Relaxed structures from a DFT study of gaseous OSiMe3; name: trimethylsiloxyl radical

They can include metastable forms and fragments. An ion may have rearranged or come apart. Learned potentials proposed many of the starting structures.

The neutral form of the molecule with SMILES C[Si](C)(C)[O] (3 C, 9 H, 1 O and 1 Si atoms, doublet), relaxed in ωB97X-D3(BJ):
14
pbc="F F F"
C -0.15 1.697 0.524
Si -0.174 0.079 -0.403
C 1.564 -0.551 -0.654
C -1.254 -1.191 0.449
O -0.956 0.256 -1.879
H 0.409 2.465 -0.034
H 0.34 1.573 1.505
H -1.171 2.072 0.692
H 2.164 0.163 -1.24
H 2.067 -0.694 0.317
H 1.562 -1.514 -1.187
H -1.283 -2.135 -0.115
H -2.283 -0.823 0.574
H -0.837 -1.398 1.449

The cation of the molecule with SMILES C[Si](C)(C)[O] (3 C, 9 H, 1 O and 1 Si atoms, charge +1, singlet), relaxed in ωB97X-D3(BJ):
14
pbc="F F F"
C 1.634 -0.559 0.348
Si -0.176 -0.389 0.216
C -1.369 -1.594 0.864
C -0.23 2.036 -1.144
O -0.792 0.869 -0.5
H 1.905 -1.473 0.897
H 2.065 0.314 0.867
H 2.086 -0.601 -0.659
H -1.177 -2.581 0.408
H -2.404 -1.287 0.661
H -1.222 -1.708 1.952
H -0.613 2.92 -0.62
H -0.576 2.039 -2.185
H 0.869 2.014 -1.106

The anion of the molecule with SMILES C[Si](C)(C)[O] (3 C, 9 H, 1 O and 1 Si atoms, charge -1, singlet), relaxed in ωB97X-D3(BJ):
14
pbc="F F F"
C 1.012 1.409 0.122
Si 0.068 -0.169 0.66
C -1.728 0.178 0.092
C 0.677 -1.491 -0.584
O 0.225 -0.555 2.171
H 0.67 2.278 0.71
H 0.872 1.64 -0.951
H 2.094 1.287 0.31
H -1.789 0.446 -0.979
H -2.359 -0.713 0.261
H -2.16 1.007 0.68
H 1.748 -1.704 -0.419
H 0.546 -1.176 -1.636
H 0.124 -2.436 -0.436
